Relaxed structures from a DFT study of interstitial Tc in Si (Fd-3m)

They can include metastable forms and reference structures, such as a clean host or a free molecule. Learned potentials proposed many of the starting structures, and made any amorphous part.

A periodic cell (Si256Tc, charge +1), relaxed in DD-r2SCAN (8.5% exact exchange):
257
Lattice="-10.8755 10.8755 10.8755 10.8755 -10.8755 10.8755 10.8755 10.8755 -10.8755" pbc="T T T"
Si 9.504 6.805 -6.786
Si 6.805 9.505 -6.786
Si 8.144 8.144 -5.425
Si 9.514 4.078 -4.079
Si 6.787 6.787 -4.069
Si 12.226 6.785 -4.067
Si 4.078 9.514 -4.079
Si 9.504 9.505 -4.087
Si 6.785 12.227 -4.067
Si 10.875 2.719 -2.719
Si 8.157 5.435 -2.716
Si 13.597 5.432 -2.713
Si 5.435 8.158 -2.716
Si 10.874 8.159 -2.719
Si 2.719 10.875 -2.719
Si 8.159 10.874 -2.719
Si 5.431 13.597 -2.713
Si 9.515 1.359 -1.36
Si 14.953 1.361 -1.358
Si 6.798 4.076 -1.357
Si 12.233 4.076 -1.357
Si 4.076 6.798 -1.357
Si 9.514 6.798 -1.359
Si 1.359 9.515 -1.36
Si 6.798 9.514 -1.359
Si 4.075 12.233 -1.357
Si 1.361 14.954 -1.358
Si 5.437 -0.001 0.003
Si 10.875 0 -0.001
Si 16.313 0.001 0.003
Si 8.156 2.717 0.002
Si 13.593 2.717 0.001
Si 2.752 2.753 -0.034
Si -0.002 5.437 0.003
Si 5.443 5.444 -0.003
Si 10.875 5.438 0
Si 2.717 8.156 0.002
Si 8.158 8.158 0.001
Si 0 10.875 -0.001
Si 5.438 10.875 0
Si 2.717 13.593 0.001
Si 0.001 16.314 0.003
Si 1.406 1.406 1.313
Si 17.68 1.371 1.348
Si 1.37 17.681 1.348
Si 9.516 -1.359 1.36
Si 14.953 -1.357 1.362
Si 6.797 1.357 1.362
Si 12.234 1.359 1.36
Si 4.089 4.09 1.368
Si 9.515 4.078 1.36
Si 14.953 4.077 1.358
Si 1.357 6.797 1.362
Si 6.799 6.8 1.361
Si 12.234 6.797 1.359
Si -1.359 9.517 1.36
Si 4.078 9.515 1.36
Si 9.516 9.516 1.36
Si 1.359 12.234 1.36
Si 6.797 12.235 1.359
Si -1.358 14.954 1.362
Si 4.077 14.954 1.358
Si 5.437 -2.716 2.718
Si 10.875 -2.72 2.719
Si 16.313 -2.716 2.72
Tc 0 0 2.719
Si 2.731 0 2.719
Si 8.158 0 2.719
Si 13.592 0 2.719
Si 19.019 0 2.719
Si -0.001 2.731 2.719
Si 5.437 2.716 2.72
Si 10.875 2.719 2.719
Si 16.313 2.716 2.718
Si -2.716 5.437 2.718
Si 2.715 5.437 2.72
Si 8.156 5.437 2.719
Si 13.594 5.437 2.719
Si 0 8.158 2.719
Si 5.437 8.156 2.719
Si 10.875 8.156 2.719
Si -2.72 10.875 2.719
Si 2.719 10.875 2.719
Si 8.156 10.875 2.719
Si 0 13.593 2.719
Si 5.437 13.595 2.719
Si -2.716 16.314 2.72
Si 2.715 16.314 2.718
Si 0 19.019 2.719
Si 9.515 -4.079 4.078
Si 14.953 -4.077 4.08
Si 1.406 -1.406 4.125
Si 6.797 -1.357 4.076
Si 12.234 -1.359 4.078
Si -1.407 1.406 4.125
Si 4.07 1.371 4.09
Si 9.516 1.359 4.078
Si 14.953 1.357 4.076
Si 1.37 4.07 4.09
Si 6.797 4.077 4.08
Si 12.235 4.078 4.078
Si -1.358 6.797 4.076
Si 4.077 6.797 4.08
Si 9.516 6.797 4.079
Si -4.079 9.515 4.078
Si 1.359 9.517 4.078
Si 6.797 9.516 4.079
Si -1.359 12.234 4.078
Si 4.078 12.235 4.078
Si -4.078 14.954 4.08
Si 1.357 14.954 4.076
Si 10.875 -5.438 5.438
Si 8.156 -2.717 5.436
Si 13.593 -2.718 5.436
Si 5.437 0.001 5.435
Si 10.875 0 5.438
Si 16.313 -0.001 5.435
Si 8.157 2.717 5.436
Si 13.594 2.717 5.436
Si 0.001 5.437 5.435
Si 5.44 5.44 5.437
Si 10.875 5.438 5.438
Si -2.718 8.156 5.436
Si 2.717 8.157 5.436
Si 8.158 8.158 5.438
Si -5.439 10.875 5.438
Si 0 10.875 5.438
Si 5.438 10.876 5.438
Si -2.718 13.593 5.436
Si 2.717 13.595 5.436
Si -0.002 16.314 5.435
Si 2.752 -2.753 5.472
Si 0 0 5.45
Si 2.731 2.731 5.45
Si -2.753 2.753 5.472
Si 9.514 -6.798 6.797
Si 6.798 -4.076 6.795
Si 12.233 -4.076 6.795
Si 4.09 -1.351 6.809
Si 9.515 -1.359 6.797
Si 1.37 1.371 6.789
Si 6.797 1.361 6.796
Si 12.235 1.359 6.797
Si -1.352 4.09 6.809
Si 4.088 4.088 6.807
Si 9.517 4.076 6.795
Si 14.952 4.076 6.795
Si -4.077 6.798 6.795
Si 1.361 6.797 6.796
Si 6.799 6.799 6.796
Si 12.236 6.798 6.797
Si -6.799 9.514 6.797
Si -1.36 9.515 6.797
Si 4.075 9.518 6.795
Si 9.518 9.518 6.797
Si -4.076 12.233 6.795
Si 1.359 12.235 6.797
Si 6.798 12.236 6.797
Si 4.076 14.952 6.795
Si 8.157 -5.435 8.154
Si 13.597 -5.432 8.151
Si 5.443 -2.722 8.163
Si 10.875 -2.719 8.157
Si 2.715 0.001 8.156
Si 8.156 0 8.156
Si 0.001 2.716 8.156
Si 5.44 2.718 8.159
Si 10.875 2.719 8.157
Si -2.722 5.444 8.163
Si 2.717 5.44 8.159
Si 8.154 5.432 8.151
Si 13.593 5.435 8.154
Si -5.436 8.158 8.154
Si 0 8.156 8.156
Si 5.431 8.154 8.151
Si 10.876 8.159 8.157
Si -2.72 10.875 8.157
Si 2.719 10.876 8.157
Si 8.159 10.877 8.157
Si -5.432 13.597 8.151
Si 5.435 13.593 8.154
Si 9.504 -9.505 9.524
Si 6.787 -6.788 9.506
Si 12.226 -6.786 9.504
Si 4.076 -4.076 9.517
Si 9.514 -4.078 9.517
Si 1.357 -1.357 9.516
Si 6.799 -1.358 9.519
Si -1.358 1.357 9.516
Si 4.077 1.361 9.516
Si 9.516 1.36 9.516
Si -4.077 4.076 9.517
Si 1.361 4.077 9.516
Si 6.799 4.077 9.518
Si -6.788 6.787 9.506
Si -1.358 6.8 9.519
Si 4.076 6.799 9.518
Si 9.524 6.785 9.504
Si -9.505 9.505 9.524
Si -4.079 9.514 9.517
Si 1.36 9.516 9.516
Si 6.785 9.524 9.504
Si -6.786 12.227 9.504
Si 8.122 8.123 10.842
Si 8.144 -8.144 10.863
Si 5.435 -5.435 10.877
Si 2.717 -2.717 10.875
Si 8.158 -2.718 10.877
Si 0 0 10.877
Si 5.437 0 10.875
Si -2.718 2.717 10.875
Si 2.717 2.717 10.876
Si 8.158 2.719 10.877
Si -5.436 5.435 10.877
Si 0 5.437 10.875
Si 5.431 5.432 10.873
Si -8.145 8.144 10.863
Si -2.718 8.158 10.877
Si 2.719 8.158 10.877
Si 9.504 -6.805 12.224
Si 6.798 -4.078 12.233
Si 4.078 -1.359 12.234
Si 1.359 1.359 12.236
Si 6.797 1.36 12.235
Si -1.36 4.078 12.234
Si 4.075 4.076 12.237
Si -4.079 6.798 12.233
Si 1.36 6.797 12.235
Si 6.785 6.785 12.243
Si -6.806 9.505 12.224
Si 9.469 9.469 12.188
Si 5.438 -2.719 13.594
Si 2.719 0 13.594
Si 0 2.719 13.594
Si 5.438 2.719 13.595
Si -2.72 5.438 13.594
Si 2.719 5.438 13.595
Si 6.785 -6.786 14.946
Si -6.786 6.786 14.946
Si 4.075 -4.076 14.952
Si 1.359 -1.359 14.953
Si -1.359 1.359 14.953
Si 4.078 1.359 14.954
Si -4.076 4.076 14.952
Si 1.359 4.078 14.954
Si 5.431 -5.432 16.316
Si 2.717 -2.718 16.312
Si 0 0 16.312
Si -2.718 2.717 16.312
Si 2.717 2.717 16.314
Si -5.432 5.432 16.316
Si 5.435 5.435 16.312
Si 1.357 1.357 17.673
Si 4.076 4.076 17.671
Si 2.715 -0.001 19.033
Si -0.002 2.716 19.033
Si 0 0 21.738

A periodic cell (Si256Tc, net moment 1 μB), relaxed in DD-r2SCAN (8.5% exact exchange):
257
Lattice="-10.8755 10.8755 10.8755 10.8755 -10.8755 10.8755 10.8755 10.8755 -10.8755" pbc="T T T"
Si 9.511 6.806 -6.798
Si 6.805 9.512 -6.798
Si 10.872 5.441 -5.442
Si 8.146 8.146 -5.439
Si 5.441 10.872 -5.442
Si 9.516 4.079 -4.081
Si 14.953 4.077 -4.078
Si 6.792 6.792 -4.076
Si 12.23 6.786 -4.07
Si 9.507 9.508 -4.099
Si 6.786 12.231 -4.07
Si 4.076 14.953 -4.078
Si 10.874 2.719 -2.72
Si 16.312 2.718 -2.718
Si 8.157 5.437 -2.719
Si 13.595 5.432 -2.712
Si 5.436 8.157 -2.719
Si 10.872 8.161 -2.726
Si 2.719 10.875 -2.72
Si 8.16 10.872 -2.726
Si 5.432 13.595 -2.712
Si 2.718 16.312 -2.718
Si 9.515 1.36 -1.359
Si 14.954 1.359 -1.357
Si 6.798 4.077 -1.36
Si 12.234 4.075 -1.356
Si 4.077 6.799 -1.36
Si 9.515 6.799 -1.363
Si 1.359 9.516 -1.359
Si 6.799 9.516 -1.363
Si 4.074 12.234 -1.356
Si 1.359 14.955 -1.357
Si -0.001 0 0
Si 5.434 -0.003 0.005
Si 10.875 0 0
Si 16.316 0.003 0.005
Si 2.747 2.747 -0.029
Si 8.155 2.718 0.001
Si 13.594 2.717 0.002
Si -0.004 5.434 0.005
Si 5.442 5.442 -0.002
Si 10.874 5.439 -0.002
Si 2.717 8.156 0.001
Si 8.158 8.158 -0.002
Si -0.001 10.875 0
Si 5.439 10.875 -0.002
Si 2.717 13.594 0.002
Si 0.003 16.317 0.005
Si 1.409 1.409 1.317
Si 9.516 -1.359 1.361
Si 14.955 -1.358 1.36
Si 6.795 1.358 1.36
Si 12.234 1.359 1.361
Si 17.681 1.364 1.361
Si 4.088 4.088 1.366
Si 9.515 4.079 1.359
Si 14.952 4.078 1.361
Si 1.358 6.796 1.36
Si 6.8 6.8 1.36
Si 12.233 6.799 1.358
Si -1.359 9.516 1.361
Si 4.079 9.516 1.359
Si 9.516 9.517 1.359
Si 1.358 12.235 1.361
Si 6.798 12.234 1.358
Si -1.359 14.955 1.36
Si 4.078 14.953 1.361
Si 1.363 17.681 1.361
Si 5.438 -2.718 2.718
Si 10.875 -2.72 2.719
Si 16.312 -2.718 2.72
Tc 0 0 2.719
Si 2.723 0 2.719
Si 8.156 0 2.719
Si 13.594 0 2.719
Si 19.027 0 2.719
Si 0 2.723 2.719
Si 5.438 2.718 2.72
Si 10.875 2.72 2.719
Si 16.312 2.718 2.718
Si -2.718 5.438 2.718
Si 2.717 5.438 2.72
Si 8.157 5.439 2.72
Si 13.593 5.439 2.718
Si 0 8.156 2.719
Si 5.439 8.158 2.72
Si 10.875 8.158 2.719
Si -2.72 10.875 2.719
Si 2.719 10.875 2.719
Si 8.157 10.875 2.719
Si -0.001 13.595 2.719
Si 5.439 13.593 2.718
Si -2.718 16.313 2.72
Si 2.717 16.313 2.718
Si 0 19.028 2.719
Si 9.515 -4.079 4.079
Si 14.952 -4.079 4.077
Si 1.409 -1.409 4.121
Si 6.795 -1.358 4.078
Si 12.234 -1.359 4.077
Si -1.41 1.409 4.121
Si 4.069 1.364 4.077
Si 9.516 1.359 4.077
Si 14.955 1.358 4.078
Si 1.363 4.07 4.077
Si 6.798 4.078 4.077
Si 12.235 4.079 4.079
Si -1.359 6.796 4.078
Si 4.078 6.798 4.077
Si 9.517 6.799 4.08
Si -4.08 9.516 4.079
Si 1.358 9.516 4.077
Si 6.798 9.517 4.08
Si -1.359 12.235 4.077
Si 4.079 12.235 4.079
Si -4.079 14.953 4.077
Si 1.358 14.955 4.078
Si 10.874 -5.439 5.44
Si 8.155 -2.718 5.437
Si 13.594 -2.718 5.436
Si 0 0 5.438
Si 5.434 0.003 5.433
Si 10.875 0 5.438
Si 2.729 2.729 5.436
Si 8.156 2.717 5.436
Si 13.595 2.718 5.437
Si 0.003 5.434 5.433
Si 5.439 5.44 5.436
Si 10.876 5.439 5.44
Si -2.718 8.156 5.437
Si 2.717 8.157 5.436
Si 8.159 8.159 5.441
Si -5.44 10.875 5.44
Si 0 10.875 5.438
Si 5.439 10.876 5.44
Si -2.718 13.594 5.436
Si 2.717 13.595 5.437
Si 2.747 -2.747 5.467
Si -2.748 2.747 5.467
Si 9.515 -6.8 6.801
Si 6.798 -4.078 6.798
Si 12.234 -4.075 6.794
Si 4.089 -1.355 6.806
Si 9.515 -1.36 6.797
Si 14.954 -1.359 6.795
Si 1.367 1.368 6.776
Si 6.796 1.359 6.795
Si 12.235 1.36 6.797
Si -1.356 4.089 6.806
Si 4.083 4.083 6.8
Si 9.516 4.075 6.794
Si -4.078 6.798 6.798
Si 1.359 6.796 6.795
Si 6.798 6.798 6.795
Si 12.235 6.799 6.801
Si -6.8 9.516 6.801
Si -1.36 9.516 6.797
Si 4.075 9.517 6.794
Si 9.518 9.518 6.803
Si -4.075 12.234 6.794
Si 1.359 12.235 6.797
Si 6.799 12.235 6.801
Si 2.714 0.003 8.149
Si 0.003 2.715 8.149
Si 10.872 -8.161 8.164
Si 8.157 -5.437 8.157
Si 13.595 -5.432 8.15
Si 5.443 -2.72 8.163
Si 10.874 -2.719 8.158
Si 8.156 0.001 8.156
Si 5.438 2.718 8.156
Si 10.876 2.719 8.158
Si -2.72 5.443 8.163
Si 2.718 5.439 8.156
Si 8.155 5.432 8.15
Si -5.437 8.157 8.157
Si 0 8.156 8.156
Si 5.432 8.156 8.15
Si 10.878 8.161 8.164
Si -8.161 10.872 8.164
Si -2.72 10.875 8.158
Si 2.719 10.876 8.158
Si 8.16 10.879 8.164
Si -5.433 13.595 8.15
Si 9.507 -9.508 9.537
Si 6.792 -6.792 9.514
Si 12.23 -6.786 9.508
Si 4.077 -4.077 9.518
Si 9.516 -4.079 9.519
Si 1.357 -1.357 9.51
Si 6.8 -1.359 9.52
Si -1.357 1.357 9.51
Si 4.075 1.36 9.513
Si 9.515 1.36 9.516
Si -4.078 4.077 9.518
Si 1.359 4.076 9.513
Si 6.797 4.077 9.516
Si -6.793 6.792 9.514
Si -1.359 6.8 9.52
Si 4.076 6.798 9.516
Si 9.52 6.786 9.508
Si -9.508 9.508 9.537
Si -4.08 9.516 9.519
Si 1.359 9.516 9.516
Si 6.786 9.52 9.508
Si -6.787 12.231 9.508
Si 8.128 8.128 10.847
Si 8.146 -8.146 10.878
Si 5.435 -5.436 10.878
Si 2.716 -2.716 10.872
Si 8.157 -2.719 10.878
Si 0 0 10.873
Si 5.436 0.001 10.874
Si -2.717 2.716 10.872
Si 2.717 2.717 10.874
Si 8.157 2.72 10.876
Si -5.436 5.436 10.878
Si 0 5.436 10.874
Si 5.433 5.433 10.873
Si -8.147 8.146 10.878
Si -2.719 8.158 10.878
Si 2.719 8.158 10.876
Si 9.511 -6.806 12.236
Si 6.797 -4.077 12.236
Si 4.076 -1.358 12.234
Si 1.358 1.359 12.234
Si 6.796 1.36 12.235
Si -1.359 4.077 12.234
Si 4.075 4.075 12.235
Si -4.078 6.797 12.236
Si 1.359 6.796 12.235
Si 6.787 6.787 12.241
Si -6.806 9.512 12.236
Si 9.466 9.467 12.192
Si 5.436 -2.718 13.594
Si 2.717 0 13.595
Si 0 2.718 13.594
Si 5.436 2.718 13.595
Si -2.718 5.436 13.594
Si 2.717 5.436 13.595
Si 6.787 -6.787 14.948
Si -6.788 6.787 14.948
Si 4.075 -4.075 14.954
Si 1.358 -1.359 14.955
Si -1.359 1.359 14.955
Si 4.076 1.358 14.955
Si -4.076 4.075 14.954
Si 1.358 4.077 14.955
Si 5.433 -5.433 16.316
Si 2.717 -2.717 16.315
Si 0 0 16.316
Si -2.718 2.717 16.315
Si 2.716 2.716 16.317
Si -5.434 5.433 16.316
Si 5.435 5.436 16.311
Si 1.357 1.357 17.679
Si 4.077 4.077 17.671

A periodic cell (Si256Tc, charge -1, net moment 2 μB), relaxed in DD-r2SCAN (8.5% exact exchange):
257
Lattice="-10.8755 10.8755 10.8755 10.8755 -10.8755 10.8755 10.8755 10.8755 -10.8755" pbc="T T T"
Si 10.875 8.165 -8.156
Si 8.165 10.876 -8.156
Si 9.519 6.815 -6.801
Si 6.815 9.52 -6.801
Si 5.438 5.439 -5.439
Si 10.872 5.445 -5.441
Si 8.156 8.156 -5.437
Si 5.444 10.872 -5.441
Si 4.079 4.08 -4.08
Si 9.518 4.081 -4.081
Si 14.955 4.076 -4.077
Si 6.798 6.799 -4.079
Si 12.233 6.789 -4.069
Si 4.08 9.519 -4.081
Si 9.519 9.52 -4.096
Si 6.788 12.234 -4.069
Si 4.076 14.955 -4.077
Si 10.874 2.72 -2.719
Si 16.314 2.718 -2.718
Si 8.157 5.439 -2.719
Si 13.594 5.432 -2.713
Si 5.438 8.158 -2.719
Si 10.872 8.16 -2.726
Si 2.719 10.874 -2.719
Si 8.16 10.872 -2.726
Si 5.432 13.595 -2.713
Si 2.717 16.314 -2.718
Si 9.515 1.359 -1.359
Si 14.956 1.357 -1.357
Si 6.799 4.08 -1.36
Si 12.235 4.074 -1.355
Si 4.079 6.799 -1.36
Si 9.518 6.8 -1.362
Si 1.359 9.515 -1.359
Si 6.799 9.519 -1.362
Si 4.074 12.236 -1.355
Si 1.357 14.956 -1.357
Si -0.001 0 0.009
Si 5.43 -0.003 0.004
Si 10.875 0 0.001
Si 16.32 0.003 0.004
Si 2.742 2.743 -0.024
Si 8.153 2.717 0.002
Si 13.595 2.717 0.003
Si -0.004 5.431 0.004
Si 5.443 5.444 0
Si 10.874 5.438 0
Si 2.717 8.154 0.002
Si 8.158 8.159 -0.001
Si -0.001 10.876 0.001
Si 5.437 10.874 0
Si 2.716 13.596 0.003
Si 0.003 16.32 0.004
Si 1.409 1.409 1.31
Si 4.06 -1.356 1.364
Si 9.514 -1.358 1.361
Si 14.959 -1.359 1.36
Si 6.791 1.359 1.36
Si 12.236 1.358 1.361
Si 17.69 1.356 1.364
Si -1.356 4.06 1.364
Si 4.086 4.087 1.361
Si 9.515 4.078 1.36
Si 14.956 4.076 1.362
Si 1.358 6.791 1.36
Si 6.801 6.801 1.359
Si 12.234 6.798 1.359
Si -1.359 9.515 1.361
Si 4.077 9.515 1.36
Si 9.517 9.518 1.358
Si 1.357 12.236 1.361
Si 6.797 12.235 1.359
Si -1.359 14.96 1.36
Si 4.075 14.956 1.362
Si 1.355 17.691 1.364
Si 5.43 -2.715 2.716
Si 10.875 -2.718 2.719
Si 16.32 -2.715 2.723
Tc 0 0 2.719
Si 2.71 0 2.719
Si 8.153 0 2.719
Si 13.597 0 2.719
Si 0 2.71 2.719
Si 5.43 2.715 2.723
Si 10.875 2.718 2.719
Si 16.32 2.715 2.716
Si -2.716 5.431 2.716
Si 2.715 5.431 2.723
Si 8.155 5.438 2.72
Si 13.594 5.438 2.718
Si -0.001 8.153 2.719
Si 5.437 8.156 2.72
Si 10.875 8.157 2.719
Si -2.719 10.876 2.719
Si 2.718 10.876 2.719
Si 8.157 10.876 2.719
Si -0.001 13.598 2.719
Si 5.437 13.595 2.718
Si -2.716 16.32 2.723
Si 2.715 16.32 2.716
Si 9.515 -4.078 4.079
Si 14.956 -4.076 4.076
Si 1.409 -1.409 4.128
Si 6.791 -1.359 4.078
Si 12.236 -1.358 4.077
Si -1.41 1.409 4.128
Si 4.06 1.356 4.075
Si 9.514 1.358 4.077
Si 14.959 1.359 4.078
Si 1.355 4.06 4.075
Si 6.794 4.076 4.076
Si 12.235 4.078 4.079
Si -1.359 6.791 4.078
Si 4.075 6.795 4.076
Si 9.516 6.798 4.08
Si -4.078 9.515 4.079
Si 1.357 9.515 4.077
Si 6.797 9.516 4.08
Si -1.359 12.236 4.077
Si 4.077 12.236 4.079
Si -4.076 14.956 4.076
Si 1.358 14.96 4.078
Si 10.874 -5.438 5.439
Si 8.153 -2.717 5.436
Si 13.595 -2.717 5.436
Si 0 0 5.429
Si 5.43 0.003 5.434
Si 10.875 0 5.438
Si 2.719 2.719 5.439
Si 8.154 2.717 5.436
Si 13.597 2.717 5.436
Si 0.003 5.431 5.434
Si 5.436 5.437 5.437
Si 10.876 5.438 5.439
Si -2.718 8.154 5.436
Si 2.716 8.155 5.436
Si 8.158 8.158 5.441
Si -5.438 10.874 5.439
Si -0.001 10.876 5.438
Si 5.437 10.877 5.439
Si -2.717 13.596 5.436
Si 2.717 13.597 5.436
Si 2.743 -2.743 5.462
Si -2.743 2.743 5.462
Si 9.518 -6.8 6.8
Si 6.799 -4.08 6.799
Si 12.235 -4.074 6.793
Si 4.086 -1.358 6.806
Si 9.515 -1.359 6.797
Si 1.355 1.356 6.779
Si 6.794 1.357 6.795
Si 12.235 1.359 6.797
Si -1.359 4.087 6.806
Si 4.077 4.077 6.796
Si 9.515 4.074 6.793
Si -4.08 6.799 6.799
Si 1.357 6.795 6.795
Si 6.795 6.796 6.795
Si 12.232 6.8 6.8
Si -6.8 9.519 6.8
Si -1.36 9.515 6.797
Si 4.074 9.515 6.793
Si 9.516 9.517 6.803
Si -4.075 12.236 6.793
Si 1.359 12.236 6.797
Si 6.799 12.233 6.8
Si 2.715 0.003 8.15
Si 0.003 2.715 8.15
Si 10.872 -8.16 8.164
Si 8.157 -5.438 8.158
Si 13.594 -5.432 8.151
Si 5.443 -2.719 8.163
Si 10.874 -2.719 8.157
Si 8.156 0.001 8.157
Si 5.436 2.718 8.156
Si 10.876 2.72 8.157
Si -2.72 5.443 8.163
Si 2.717 5.437 8.156
Si 8.156 5.432 8.151
Si -5.439 8.158 8.158
Si 0.001 8.156 8.157
Si 5.432 8.156 8.151
Si 10.878 8.16 8.164
Si -8.161 10.872 8.164
Si -2.72 10.874 8.157
Si 2.719 10.877 8.157
Si 8.16 10.879 8.164
Si -5.433 13.595 8.151
Si 9.519 -9.52 9.534
Si 6.798 -6.798 9.518
Si 12.233 -6.789 9.508
Si 4.079 -4.08 9.518
Si 9.518 -4.081 9.519
Si 1.358 -1.359 9.511
Si 6.801 -1.36 9.521
Si -1.359 1.359 9.511
Si 4.075 1.357 9.514
Si 9.516 1.361 9.517
Si -4.08 4.08 9.518
Si 1.357 4.076 9.514
Si 6.795 4.076 9.515
Si -6.799 6.799 9.518
Si -1.361 6.801 9.521
Si 4.076 6.796 9.515
Si 9.517 6.789 9.508
Si -9.52 9.52 9.534
Si -4.081 9.519 9.519
Si 1.36 9.516 9.517
Si 6.788 9.517 9.508
Si -6.789 12.234 9.508
Si 8.156 -8.156 10.875
Si 5.438 -5.438 10.877
Si 2.717 -2.717 10.873
Si 8.158 -2.72 10.878
Si -0.001 0 10.872
Si 5.437 0.001 10.875
Si -2.718 2.717 10.873
Si 2.716 2.717 10.874
Si 8.158 2.722 10.877
Si -5.439 5.439 10.877
Si 0.001 5.438 10.875
Si 5.432 5.432 10.875
Si 8.132 8.133 10.852
Si -8.157 8.156 10.875
Si -2.721 8.159 10.878
Si 2.721 8.158 10.877
Si 6.799 -4.081 12.238
Si 4.077 -1.359 12.234
Si 1.357 1.358 12.234
Si 6.797 1.361 12.235
Si -1.36 4.078 12.234
Si 4.074 4.074 12.235
Si -4.081 6.8 12.238
Si 1.36 6.798 12.235
Si 6.788 6.789 12.236
Si 9.466 9.466 12.186
Si 5.437 -2.719 13.593
Si 2.718 0 13.595
Si -0.001 2.718 13.595
Si 5.437 2.72 13.596
Si -2.72 5.438 13.593
Si 2.719 5.438 13.596
Si 6.788 -6.789 14.953
Si 4.074 -4.074 14.955
Si 1.357 -1.358 14.956
Si -1.359 1.358 14.956
Si 4.077 1.359 14.955
Si -4.075 4.074 14.955
Si 1.359 4.078 14.955
Si -6.789 6.789 14.953
Si 5.432 -5.432 16.314
Si 2.716 -2.717 16.315
Si -0.001 0 16.317
Si -2.717 2.717 16.315
Si 2.717 2.717 16.317
Si -5.433 5.432 16.314
Si 1.358 1.359 17.679
